Relaxed structures from a DFT study of interstitial H in B4C (Cm)

They can include metastable forms and reference structures, such as a clean host or a free molecule. Learned potentials proposed many of the starting structures, and made any amorphous part.

A periodic cell (B252C63H, charge -1), relaxed in r2SCAN:
316
Lattice="1.4589 0 13.2618 -10.6971 -8.391 -4.4211 10.6971 -8.391 4.4211" pbc="T T T"
B -8.299 -9.276 -3.083
B -8.312 -7.478 -3.083
B -5.371 -9.766 -2.151
B -5.377 -7.015 -2.15
B -4.495 -11.188 -1.634
B -8.862 -8.389 -1.635
B -4.504 -5.594 -1.636
B -6.292 -11.187 -1.511
B -6.301 -5.592 -1.522
C -5.244 -8.391 -1.325
B -2.213 -11.188 -0.845
B -6.586 -8.394 -0.843
B -2.218 -5.583 -0.83
C -3.551 -11.188 -0.338
C -7.919 -8.391 -0.334
C -3.565 -5.594 -0.343
B 0.002 -16.777 0.005
C -2.644 -13.986 -0.026
B -0.002 -11.188 -0.001
B -4.378 -8.39 0
C -2.644 -8.391 -0.026
B 0.001 -5.598 0.006
C -2.668 -2.796 -0.023
B 0.883 -15.339 0.523
B 0.871 -12.623 0.523
B -3.503 -12.55 0.524
B -7.865 -9.755 0.534
B -3.505 -9.826 0.525
B 0.872 -9.753 0.522
B -7.882 -7.032 0.524
B -3.504 -6.954 0.522
B 0.881 -7.036 0.524
B -3.546 -4.231 0.52
B 0.88 -4.162 0.535
B 0.88 -1.432 0.535
B -1.991 -14.886 1.343
B -1.994 -13.086 1.342
B 2.381 -12.089 1.343
B 2.382 -10.287 1.342
B -1.995 -9.29 1.343
B -1.991 -7.49 1.343
B -6.375 -6.494 1.344
B 2.385 -6.506 1.337
B 2.397 -4.708 1.337
B -2.05 -3.715 1.329
B -2.05 -1.878 1.33
B -0.562 -15.866 1.428
B -0.572 -12.097 1.432
B -6.359 -10.288 1.355
B -0.572 -10.278 1.432
B -4.945 -9.299 1.437
B -4.947 -7.48 1.433
B -0.562 -6.509 1.429
B -0.586 -4.694 1.433
B -0.586 -0.9 1.431
H -0.572 -2.792 2.094
B 0.946 -15.362 2.272
B -3.428 -12.564 2.272
B 0.944 -12.611 2.273
B 5.318 -12.562 2.264
B -7.799 -9.766 2.279
B -3.429 -9.811 2.273
B 0.945 -9.764 2.271
B 5.317 -9.814 2.266
B -7.811 -7.017 2.273
B -3.429 -6.965 2.272
B 0.946 -7.013 2.273
B 5.321 -6.969 2.27
B -3.465 -4.217 2.267
B 1.007 -4.152 2.288
B 5.325 -4.218 2.272
B 1.007 -1.44 2.289
B -2.554 -13.987 2.79
B 1.819 -11.188 2.789
B -2.554 -8.389 2.79
B 6.193 -8.391 2.785
B 1.835 -5.596 2.786
B -2.618 -2.798 2.822
B 0.022 -11.187 2.901
B -4.351 -8.389 2.903
B 4.396 -8.392 2.899
B 0.033 -5.577 2.901
C 1.073 -13.985 3.098
C -3.303 -11.188 3.097
C 5.429 -11.188 3.083
C -7.677 -8.389 3.103
C 1.072 -8.391 3.098
C -3.307 -5.594 3.097
C 5.452 -5.594 3.096
C 1.182 -2.796 3.124
B -0.303 -2.797 3.213
B -0.27 -13.998 3.573
B -4.645 -11.188 3.576
B 4.097 -11.188 3.583
B -9.024 -8.399 3.568
B -0.27 -8.378 3.573
B 8.479 -8.402 3.591
B -4.647 -5.586 3.573
B 4.111 -5.591 3.578
C -1.582 -2.797 4.047
C -1.607 -13.988 4.081
C -5.978 -11.188 4.093
C 2.757 -11.188 4.087
C -1.607 -8.388 4.081
C 7.132 -8.391 4.078
C -5.988 -5.592 4.079
C 2.777 -5.594 4.087
B 1.938 -13.987 4.421
C 3.67 -13.986 4.394
B -2.434 -11.187 4.42
C -0.701 -11.189 4.394
B 6.28 -11.187 4.416
B -6.809 -8.389 4.423
C -5.075 -8.39 4.396
B 1.938 -8.387 4.421
C 3.67 -8.391 4.394
B -2.424 -5.58 4.415
C -0.693 -5.584 4.393
B 6.319 -5.594 4.421
B 1.965 -2.797 4.436
C 3.699 -2.798 4.416
B -1.562 -12.627 4.943
B 2.805 -12.551 4.945
B -5.936 -9.825 4.949
B 2.803 -9.825 4.945
B 7.151 -9.752 4.942
B -1.56 -9.749 4.943
B -5.935 -6.952 4.943
B -1.557 -7.021 4.942
B 2.816 -6.953 4.945
B 7.192 -7.031 4.944
B -1.546 -4.124 4.92
B 2.831 -4.231 4.957
B -0.05 -15.889 5.763
B 4.31 -13.084 5.76
B -0.053 -12.09 5.763
B 5.71 -12.091 5.843
B -0.053 -10.287 5.762
B 5.71 -10.284 5.844
B -4.426 -9.289 5.765
B 4.309 -9.292 5.76
B -4.423 -7.486 5.762
B 4.323 -7.492 5.765
B -3.001 -6.495 5.848
B -0.051 -6.487 5.762
B -2.995 -4.676 5.842
B -0.045 -4.684 5.755
B 4.338 -3.697 5.778
B -0.045 -0.911 5.756
B 1.368 -14.897 5.853
B 1.366 -13.079 5.854
B -3.004 -12.097 5.852
B -3.004 -10.278 5.853
B -7.38 -9.299 5.856
B 1.366 -9.296 5.854
B -7.378 -7.481 5.855
B 1.369 -7.478 5.854
B 5.749 -6.504 5.854
B 5.753 -4.685 5.858
B 1.381 -3.704 5.858
B 1.382 -1.89 5.858
B -1.488 -12.611 6.693
B 2.881 -12.564 6.693
B -5.862 -9.812 6.696
B -1.486 -9.764 6.692
B 2.88 -9.812 6.694
B 7.234 -9.768 6.689
B -5.86 -6.967 6.692
B -1.487 -7.01 6.69
B 2.888 -6.968 6.694
B 7.267 -7.018 6.694
B -1.482 -4.165 6.68
B 2.897 -4.218 6.702
B 3.76 -13.985 7.21
B -0.613 -11.188 7.208
B -4.986 -8.389 7.21
B 3.76 -8.392 7.21
B -0.611 -5.587 7.204
B 3.775 -2.797 7.22
B 1.964 -13.986 7.324
B -2.408 -11.187 7.322
B 6.313 -11.188 7.319
B -6.783 -8.388 7.324
B 1.964 -8.388 7.324
B 10.729 -8.407 7.321
B -2.406 -5.587 7.316
B 6.346 -5.594 7.324
B 1.975 -2.796 7.33
C -1.356 -13.987 7.516
C -5.735 -11.188 7.522
C 3.011 -11.188 7.519
C -1.356 -8.389 7.516
C 7.39 -8.39 7.518
C -5.734 -5.593 7.518
C 3.02 -5.596 7.524
C -1.352 -2.797 7.521
B 1.67 -11.188 7.995
B -2.699 -8.383 7.99
B 6.05 -8.398 7.994
B 1.673 -5.586 7.989
C 0.332 -11.188 8.502
C -4.036 -8.39 8.499
C 4.709 -8.393 8.5
C 0.337 -5.591 8.501
B -0.489 -13.986 8.84
C 1.243 -13.988 8.816
B -4.86 -11.188 8.841
C -3.126 -11.189 8.814
B 3.88 -11.187 8.843
C 5.608 -11.188 8.816
C -7.504 -8.388 8.812
B -0.489 -8.388 8.84
C 1.244 -8.39 8.816
B 8.275 -8.404 8.835
C 10.006 -8.402 8.815
B -4.861 -5.593 8.836
C -3.129 -5.593 8.811
B 3.888 -5.595 8.844
C 5.622 -5.597 8.817
B -0.487 -2.796 8.842
C 1.247 -2.798 8.823
B 9.151 -9.861 9.341
B 0.383 -15.425 9.365
B -3.987 -12.624 9.364
B 0.384 -12.55 9.364
B 4.756 -12.622 9.365
B -3.985 -9.752 9.362
B 0.383 -9.826 9.365
B 4.757 -9.753 9.365
B -3.99 -7.029 9.363
B 0.385 -6.952 9.364
B 4.761 -7.032 9.366
B 9.142 -6.965 9.362
B -3.989 -4.157 9.358
B 0.384 -4.232 9.369
B 4.764 -4.159 9.37
B 0.386 -1.362 9.369
B 1.893 -14.887 10.185
B 1.893 -13.086 10.184
B -2.477 -12.088 10.181
B 6.27 -12.087 10.182
B -2.476 -10.288 10.181
B 6.27 -10.288 10.182
B 1.892 -9.29 10.185
B 1.894 -7.489 10.185
B -2.482 -6.492 10.182
B 6.274 -6.499 10.184
B -2.482 -4.693 10.181
B 6.272 -4.697 10.186
B 1.893 -3.698 10.192
B 1.894 -1.897 10.192
B -1.06 -14.895 10.272
B -1.058 -13.077 10.273
B 3.313 -12.096 10.274
B -5.428 -10.276 10.272
B 3.314 -10.278 10.275
B -1.059 -9.298 10.272
B 7.702 -9.308 10.261
B -1.059 -7.48 10.273
B 7.697 -7.49 10.268
B -5.433 -6.499 10.268
B 3.318 -6.503 10.276
B 3.318 -4.685 10.278
B -1.059 -3.705 10.275
B -1.059 -1.888 10.276
B 0.456 -15.409 11.116
B 0.458 -12.563 11.112
B 4.832 -12.609 11.113
B 0.456 -9.812 11.113
B 4.834 -9.766 11.112
B 9.214 -9.819 11.102
B 0.457 -6.966 11.115
B 4.835 -7.017 11.114
B 9.211 -6.974 11.11
B 0.455 -4.219 11.121
B 4.837 -4.172 11.117
B 0.456 -1.375 11.121
B 1.332 -13.985 11.631
B 5.707 -11.188 11.629
B 1.332 -8.391 11.631
B 10.085 -8.398 11.626
B 5.712 -5.596 11.631
B 1.331 -2.798 11.641
B -0.465 -13.985 11.743
B 3.91 -11.187 11.743
B -0.465 -8.389 11.743
B 8.29 -8.396 11.736
B 3.914 -5.595 11.746
B -0.473 -2.797 11.75
C 0.587 -11.188 11.939
C 4.963 -8.392 11.939
C 0.582 -5.595 11.947
B 3.622 -13.987 12.419
B 8 -11.188 12.405
B 3.621 -8.389 12.419
B 7.998 -5.602 12.411
B 3.62 -2.796 12.428
C 2.282 -13.979 12.918
C 6.661 -11.188 12.916
C 2.281 -8.396 12.919
C 11.034 -8.394 12.922
C 6.661 -5.595 12.921
C 2.283 -2.797 12.929
C 3.19 -11.189 13.237
C 7.568 -8.393 13.232
C 3.191 -5.598 13.234
B 5.835 -8.39 13.258
B 6.707 -9.827 13.78
B 6.708 -6.956 13.783
B 8.215 -9.293 14.602
B 8.216 -7.493 14.602
B 5.264 -13.076 14.688
B 5.263 -9.299 14.688
B 5.264 -7.485 14.69
B 5.269 -3.708 14.693
C 11.279 -8.389 16.367

A periodic cell (B252C63H, atomic moments summing to 0.7 μB), relaxed in r2SCAN:
316
Lattice="1.4589 0 13.2618 -10.6971 -8.391 -4.4211 10.6971 -8.391 4.4211" pbc="T T T"
B -8.299 -9.28 -3.087
B -8.31 -7.483 -3.083
B -5.371 -9.766 -2.151
B -5.376 -7.016 -2.151
B -4.496 -11.188 -1.634
B -8.863 -8.386 -1.633
B -4.502 -5.594 -1.636
B -6.293 -11.187 -1.516
B -6.299 -5.593 -1.522
C -5.243 -8.391 -1.326
B -2.213 -11.188 -0.847
B -6.584 -8.392 -0.844
B -2.217 -5.596 -0.85
C -3.55 -11.188 -0.34
C -7.921 -8.39 -0.339
C -3.557 -5.595 -0.343
C -2.643 -13.986 -0.027
B -4.376 -8.391 -0.002
C -2.643 -8.392 -0.027
C -2.649 -2.798 -0.023
B 0.877 -15.342 0.521
B 0.871 -12.623 0.522
B -3.502 -12.549 0.522
B -7.872 -9.753 0.526
B -3.504 -9.827 0.523
B 0.873 -9.752 0.522
B -7.88 -7.03 0.522
B -3.503 -6.957 0.521
B 0.875 -7.033 0.523
B -3.529 -4.239 0.518
B 0.884 -4.163 0.523
B 0.887 -1.43 0.523
B -1.993 -14.885 1.343
B -1.993 -13.085 1.342
B 2.382 -12.088 1.341
B -6.364 -10.288 1.346
B 2.382 -10.287 1.341
B -1.994 -9.291 1.342
B -1.993 -7.491 1.342
B -6.371 -6.495 1.342
B 2.386 -6.5 1.339
B 2.395 -4.702 1.335
B -2.029 -3.709 1.342
B -2.028 -1.892 1.342
B -0.567 -15.867 1.433
B -0.571 -12.097 1.431
B -0.571 -10.279 1.431
B -4.946 -9.3 1.432
B -4.947 -7.482 1.431
B -0.568 -6.508 1.433
B -0.565 -4.695 1.436
B -0.561 -0.898 1.435
H -0.732 -2.751 2.023
B 0.949 -15.359 2.272
B -3.428 -12.563 2.271
B 0.945 -12.61 2.271
B 5.321 -12.562 2.266
B -7.802 -9.766 2.273
B -3.43 -9.813 2.272
B 0.946 -9.765 2.27
B 5.32 -9.813 2.268
B -7.808 -7.017 2.271
B -3.43 -6.969 2.271
B 0.948 -7.016 2.273
B 5.322 -6.968 2.269
B -3.453 -4.224 2.275
B 0.984 -4.168 2.275
B 5.325 -4.218 2.271
B 0.99 -1.424 2.276
B -2.554 -13.985 2.789
B 1.82 -11.188 2.788
B -2.554 -8.391 2.789
B 6.195 -8.391 2.785
B 1.832 -5.598 2.788
B -2.629 -2.799 2.831
B 0.023 -11.187 2.901
B -4.352 -8.391 2.901
B 4.398 -8.391 2.899
B 0.033 -5.589 2.906
C 1.073 -13.985 3.097
C -3.302 -11.188 3.096
C 5.446 -11.188 3.091
C -7.677 -8.39 3.098
C 1.073 -8.391 3.097
C -3.307 -5.596 3.099
C 5.453 -5.594 3.096
C 1.129 -2.796 3.106
B -0.303 -2.795 3.343
B -0.269 -13.986 3.576
B -4.644 -11.188 3.574
B 4.104 -11.188 3.573
B -9.022 -8.395 3.569
B -0.269 -8.39 3.575
B 8.48 -8.389 3.57
B -4.648 -5.599 3.58
B 4.112 -5.592 3.576
C -1.607 -13.986 4.08
C -5.981 -11.188 4.084
C 2.766 -11.188 4.08
C -1.607 -8.39 4.08
C 7.141 -8.39 4.078
C -5.989 -5.593 4.08
C 2.775 -5.594 4.082
C -1.602 -2.798 4.058
B 1.942 -13.985 4.419
C 3.675 -13.986 4.393
B -2.433 -11.187 4.419
C -0.699 -11.189 4.394
B 6.306 -11.187 4.414
B -6.809 -8.39 4.419
C -5.075 -8.391 4.394
B 1.942 -8.389 4.419
C 3.675 -8.391 4.393
B -2.427 -5.589 4.417
C -0.694 -5.59 4.394
B 6.321 -5.593 4.419
B 1.953 -2.796 4.427
C 3.687 -2.798 4.402
B -1.56 -12.625 4.943
B 2.813 -12.549 4.942
B -5.935 -9.827 4.944
B -1.559 -9.751 4.942
B 2.812 -9.827 4.942
B 7.169 -9.746 4.938
B -5.935 -6.955 4.942
B -1.558 -7.027 4.942
B 2.818 -6.954 4.943
B 7.193 -7.029 4.944
B 2.823 -4.232 4.948
B -1.548 -4.144 4.928
B -0.048 -15.885 5.762
B 4.318 -13.086 5.759
B -0.05 -12.089 5.762
B 5.729 -12.099 5.845
B -0.05 -10.287 5.762
B 5.73 -10.277 5.846
B -4.424 -9.29 5.762
B 4.318 -9.29 5.759
B -4.423 -7.488 5.761
B 4.326 -7.49 5.763
B -3.001 -6.5 5.849
B -0.049 -6.491 5.762
B -2.998 -4.68 5.844
B -0.045 -4.688 5.757
B 4.333 -3.697 5.767
B -0.046 -0.907 5.758
B 1.372 -14.896 5.851
B 1.371 -13.077 5.852
B -3.003 -12.097 5.851
B -3.002 -10.279 5.852
B -7.378 -9.3 5.852
B 1.371 -9.298 5.851
B -7.378 -7.482 5.852
B 1.372 -7.48 5.851
B 5.75 -6.503 5.852
B 5.752 -4.685 5.854
B 1.377 -3.705 5.853
B 1.377 -1.889 5.853
B -1.486 -12.611 6.692
B 2.887 -12.563 6.691
B -5.86 -9.813 6.692
B -1.485 -9.765 6.691
B 2.886 -9.812 6.692
B 7.248 -9.763 6.696
B -5.86 -6.968 6.69
B -1.486 -7.013 6.691
B 2.89 -6.968 6.691
B 7.266 -7.016 6.693
B -1.483 -4.167 6.684
B 2.894 -4.219 6.695
B 3.763 -13.986 7.208
B -0.611 -11.188 7.208
B -4.984 -8.39 7.208
B 3.763 -8.391 7.208
B -0.61 -5.59 7.205
B 3.771 -2.797 7.212
B 1.966 -13.986 7.322
B -2.406 -11.187 7.321
B 6.308 -11.188 7.32
B -6.781 -8.389 7.32
B 1.967 -8.389 7.322
B 10.732 -8.394 7.327
B -2.406 -5.589 7.317
B 6.345 -5.593 7.322
B 1.973 -2.796 7.324
C -1.356 -13.987 7.516
C -5.731 -11.188 7.518
C 3.014 -11.188 7.517
C -1.355 -8.389 7.516
C 7.39 -8.39 7.519
C -5.733 -5.593 7.517
C 3.02 -5.595 7.519
C -1.354 -2.797 7.518
B 1.672 -11.188 7.993
B -2.698 -8.388 7.991
B 6.049 -8.387 8.001
B 1.675 -5.59 7.991
C 0.335 -11.188 8.502
C -4.036 -8.39 8.499
C 4.709 -8.392 8.501
C 0.338 -5.592 8.499
B -0.487 -13.986 8.839
C 1.245 -13.987 8.815
B -4.859 -11.187 8.839
C -3.127 -11.189 8.813
B 3.879 -11.187 8.842
C 5.607 -11.188 8.815
C -7.503 -8.388 8.811
B -0.487 -8.389 8.839
C 1.246 -8.391 8.815
B 8.27 -8.395 8.838
C 10.004 -8.396 8.814
B -4.861 -5.593 8.836
C -3.128 -5.593 8.811
B 3.889 -5.594 8.84
C 5.622 -5.595 8.815
B -0.487 -2.796 8.84
C 1.247 -2.798 8.817
B 9.148 -9.842 9.349
B 0.385 -15.423 9.363
B -3.987 -12.624 9.363
B 4.756 -12.624 9.365
B 0.386 -12.55 9.363
B -3.985 -9.752 9.361
B 0.384 -9.826 9.364
B 4.757 -9.752 9.364
B -3.989 -7.029 9.362
B 0.387 -6.953 9.362
B 4.76 -7.03 9.364
B 9.141 -6.958 9.363
B -3.988 -4.157 9.358
B 0.386 -4.233 9.365
B 4.764 -4.158 9.364
B 0.387 -1.361 9.364
B 1.895 -14.887 10.183
B 1.894 -13.086 10.184
B -2.477 -12.088 10.181
B 6.269 -12.088 10.181
B -2.476 -10.288 10.181
B 6.27 -10.288 10.18
B 1.894 -9.291 10.184
B 1.896 -7.49 10.183
B -2.48 -6.494 10.181
B 6.273 -6.497 10.182
B -2.48 -4.693 10.18
B 6.273 -4.695 10.183
B 1.896 -3.698 10.185
B 1.897 -1.896 10.185
B -1.058 -14.895 10.271
B -1.057 -13.077 10.272
B 3.314 -12.097 10.273
B -5.427 -10.278 10.271
B 3.314 -10.278 10.274
B -1.058 -9.299 10.272
B 7.698 -9.305 10.264
B -1.058 -7.481 10.271
B 7.697 -7.486 10.27
B -5.432 -6.5 10.269
B 3.318 -6.503 10.273
B 3.32 -4.685 10.274
B -1.058 -3.706 10.274
B -1.058 -1.888 10.274
B 0.458 -15.407 11.113
B 0.459 -12.563 11.112
B 4.833 -12.61 11.112
B 0.458 -9.813 11.113
B 4.834 -9.766 11.111
B 9.214 -9.818 11.106
B 0.459 -6.968 11.112
B 4.836 -7.017 11.113
B 9.213 -6.972 11.111
B 0.459 -4.219 11.115
B 4.838 -4.172 11.112
B 0.46 -1.375 11.114
B 1.334 -13.986 11.629
B 5.709 -11.188 11.628
B 1.334 -8.391 11.629
B 10.087 -8.396 11.626
B 5.712 -5.595 11.629
B 1.336 -2.797 11.633
B -0.463 -13.985 11.742
B 3.911 -11.187 11.742
B -0.463 -8.39 11.743
B 8.29 -8.395 11.738
B 3.915 -5.594 11.742
B -0.462 -2.797 11.744
C 0.588 -11.188 11.937
C 4.963 -8.392 11.938
C 0.587 -5.594 11.942
B 3.621 -13.984 12.413
B 7.999 -11.188 12.409
B 3.621 -8.392 12.414
B 7.998 -5.597 12.412
B 3.624 -2.797 12.417
C 2.282 -13.983 12.92
C 6.66 -11.188 12.917
C 2.282 -8.392 12.92
C 11.034 -8.393 12.92
C 6.661 -5.595 12.92
C 2.285 -2.796 12.926
C 3.191 -11.188 13.236
C 7.568 -8.393 13.232
C 3.193 -5.597 13.233
B 1.46 -16.778 13.259
B 1.457 -11.187 13.26
B 5.835 -8.391 13.258
B 1.459 -5.596 13.26
B 6.707 -9.828 13.78
B 6.709 -6.955 13.782
B 8.217 -9.292 14.602
B 8.217 -7.492 14.601
B 5.264 -13.075 14.69
B 5.264 -9.301 14.689
B 5.265 -7.484 14.69
B 5.269 -3.707 14.692
C 11.284 -8.391 16.363

A periodic cell (B96C24H, charge +1), relaxed in r2SCAN:
121
Lattice="-4.8622 0 8.8409 -8.7521 -5.594 -0.0004 8.7521 -5.594 0.0004" pbc="T T T"
B 0.799 -9.753 0.504
B -3.507 -6.95 0.523
B 0.872 -7.032 0.517
B 5.276 -6.924 0.522
B -3.443 -4.22 0.507
B 0.87 -4.165 0.52
B 5.244 -4.225 0.522
B 0.847 -1.46 0.514
H -5.717 -4.068 0.723
B -2.01 -9.29 1.346
B -1.998 -7.491 1.343
B -6.39 -6.542 1.34
B 2.38 -6.493 1.337
B -6.525 -4.803 1.31
B 2.38 -4.695 1.34
B -1.969 -3.691 1.344
B -1.987 -1.894 1.348
B -0.603 -10.29 1.428
B -4.948 -7.487 1.426
B 3.83 -7.438 1.423
B -0.573 -6.505 1.428
B -0.563 -4.689 1.43
B 3.8 -3.703 1.428
B -4.804 -3.602 1.439
B -0.58 -0.914 1.436
B 0.91 -9.766 2.269
B -3.437 -6.968 2.272
B 0.945 -7.02 2.265
B 5.332 -6.95 2.275
B -3.4 -4.229 2.275
B 0.945 -4.176 2.27
B 5.313 -4.215 2.272
B 0.933 -1.437 2.271
B -2.561 -8.388 2.791
B -6.94 -5.606 2.8
B 1.821 -5.596 2.787
B -2.549 -2.791 2.795
B -4.359 -8.39 2.902
B -8.742 -5.596 2.904
B 0.025 -5.599 2.902
B -4.343 -2.774 2.925
C 1.071 -8.398 3.085
C -3.303 -5.593 3.097
C 5.45 -5.586 3.101
C 1.066 -2.804 3.096
B -0.272 -8.38 3.574
B -4.638 -5.615 3.598
B 4.107 -5.579 3.581
B -0.272 -2.808 3.585
C -1.61 -8.389 4.08
C -5.987 -5.594 4.073
C 2.766 -5.593 4.078
C -1.612 -2.795 4.085
B -2.432 -11.184 4.419
C -5.083 -8.39 4.39
B 1.94 -8.396 4.412
C -9.456 -5.591 4.396
B -2.427 -5.596 4.418
C -0.7 -5.595 4.393
C -5.079 -2.794 4.392
B 1.938 -2.799 4.416
B -1.562 -9.748 4.944
B -5.945 -6.957 4.942
B -1.558 -7.032 4.943
B 2.812 -6.954 4.937
B -5.936 -4.235 4.939
B -1.564 -4.158 4.945
B 2.812 -4.234 4.94
B -1.56 -1.435 4.945
B -3.009 -10.275 5.849
B -4.433 -9.29 5.759
B -7.386 -7.482 5.849
B -4.434 -7.491 5.758
B 1.37 -7.486 5.843
B -8.807 -6.493 5.768
B -0.051 -6.496 5.764
B -8.807 -4.693 5.764
B -3.006 -4.688 5.848
B -0.055 -4.695 5.762
B -7.381 -3.708 5.848
B -4.427 -3.701 5.758
B -4.428 -1.898 5.756
B -3.006 -0.908 5.847
B -3.006 -6.504 5.851
B 1.368 -3.705 5.85
B -1.493 -9.764 6.695
B -5.871 -6.967 6.689
B -1.49 -7.014 6.692
B 2.887 -6.971 6.681
B -5.863 -4.223 6.685
B -1.492 -4.17 6.691
B 2.886 -4.22 6.686
B -1.491 -1.423 6.692
B -4.997 -8.389 7.204
B -9.372 -5.59 7.214
B -0.618 -5.591 7.211
B -4.987 -2.8 7.2
B -6.79 -8.391 7.321
B -11.174 -5.601 7.314
B -2.412 -5.593 7.323
B -6.773 -2.795 7.311
C -1.348 -8.391 7.53
C -5.735 -5.594 7.514
C 3.006 -5.601 7.502
C -1.362 -2.796 7.516
B -2.712 -8.359 7.942
B -7.08 -5.6 7.981
B 1.663 -5.577 7.968
B -2.706 -2.809 7.986
C -4.039 -8.396 8.491
C -8.417 -5.582 8.503
C 0.335 -5.577 8.497
C -4.046 -2.809 8.494
C -7.511 -8.385 8.813
B -0.431 -8.35 8.814
C -11.938 -5.637 8.787
B -4.867 -5.598 8.835
C -3.133 -5.595 8.81
B 3.85 -5.613 8.83
C -7.475 -2.78 8.808
B -0.49 -2.794 8.834

A periodic cell (B96C24H, charge -1), relaxed in r2SCAN:
121
Lattice="-4.8622 0 8.8409 -8.7521 -5.594 -0.0004 8.7521 -5.594 0.0004" pbc="T T T"
B -0.01 -5.586 0.006
B -4.377 -2.8 0.002
B 0.873 -9.734 0.511
B -3.505 -6.953 0.521
B 0.864 -7.021 0.528
B 5.252 -6.957 0.532
B -3.503 -4.231 0.526
B 5.247 -4.233 0.522
B 0.868 -4.148 0.523
B 0.882 -1.413 0.507
B -1.995 -9.287 1.337
B -1.997 -7.486 1.344
B -6.367 -6.463 1.317
B -6.369 -4.67 1.328
B 2.378 -4.693 1.337
B -1.994 -3.691 1.347
B -0.569 -10.27 1.42
B -4.949 -7.472 1.421
B 3.805 -7.481 1.434
B -0.576 -6.49 1.438
B 2.373 -6.492 1.353
B -0.572 -4.668 1.437
B -4.943 -3.696 1.433
B 3.803 -3.7 1.429
B -1.985 -1.897 1.351
B -0.562 -0.896 1.424
B -7.781 -6.985 2.236
B 0.942 -9.752 2.263
B -3.436 -6.967 2.27
B 0.933 -7.002 2.278
B 5.324 -6.972 2.278
B -3.426 -4.215 2.276
B 5.32 -4.217 2.268
B 0.966 -4.121 2.264
B -2.558 -8.391 2.786
B -6.928 -5.571 2.767
B 1.81 -5.577 2.79
B -2.527 -2.797 2.808
B -4.351 -8.387 2.901
B -8.724 -5.596 2.885
B 0.001 -5.584 2.923
B -4.343 -2.795 2.906
C 1.136 -2.701 3.012
C 1.064 -8.38 3.099
C -3.312 -5.598 3.099
C 5.446 -5.591 3.095
B -0.279 -8.391 3.575
B -4.656 -5.587 3.566
B 4.105 -5.591 3.575
B -0.119 -3.104 3.693
C -1.617 -8.404 4.082
C -5.991 -5.584 4.074
C 2.766 -5.587 4.08
C -1.576 -2.84 4.076
H 0.299 -4.001 4.281
B -6.788 -8.364 4.362
C -5.062 -8.379 4.397
B 1.936 -8.387 4.419
C -0.765 -5.656 4.42
C -9.448 -5.609 4.379
B -2.468 -5.616 4.443
C -5.082 -2.794 4.394
B -2.426 -0.019 4.412
B -1.562 -9.768 4.936
B -5.934 -6.952 4.938
B 2.807 -6.949 4.944
B -5.943 -4.23 4.942
B 2.809 -4.218 4.936
B -1.544 -1.479 4.913
B -1.584 -7.05 4.957
B -1.654 -4.163 4.971
B -8.803 -6.504 5.749
B -3.001 -10.29 5.844
B -4.43 -9.298 5.767
B -7.381 -7.489 5.834
B -4.433 -7.5 5.772
B -0.076 -6.503 5.782
B -8.806 -4.703 5.754
B -0.082 -4.719 5.81
B -4.443 -3.705 5.773
B -4.432 -1.902 5.759
B -2.996 -0.923 5.838
B 1.36 -7.482 5.855
B -3.028 -6.529 5.879
B -3.038 -4.712 5.876
B -7.387 -3.704 5.85
B 1.364 -3.71 5.871
B -1.488 -9.776 6.684
B -5.873 -6.969 6.69
B -1.518 -7.04 6.713
B 2.881 -6.964 6.691
B -5.876 -4.217 6.694
B -1.505 -4.187 6.703
B 2.886 -4.212 6.691
B -1.484 -1.434 6.677
B -4.99 -8.385 7.209
B -9.365 -5.602 7.199
B -0.648 -5.62 7.235
B -4.997 -2.792 7.21
B -6.779 -8.39 7.322
B -11.158 -5.596 7.307
B -2.434 -5.62 7.343
B -6.792 -2.794 7.324
C -1.363 -8.418 7.529
C -5.74 -5.593 7.52
C 3.009 -5.588 7.514
C -1.362 -2.803 7.521
B -2.711 -8.37 7.982
B -7.083 -5.594 7.991
B 1.665 -5.59 7.988
B -2.704 -2.793 7.991
C -4.048 -8.371 8.5
C -8.42 -5.591 8.497
C 0.329 -5.599 8.507
C -4.042 -2.786 8.493
B -4.864 -11.176 8.83
C -7.506 -8.387 8.811
C -11.878 -5.571 8.793
C -3.144 -5.6 8.821
C -7.51 -2.794 8.816
B -0.488 -2.797 8.837
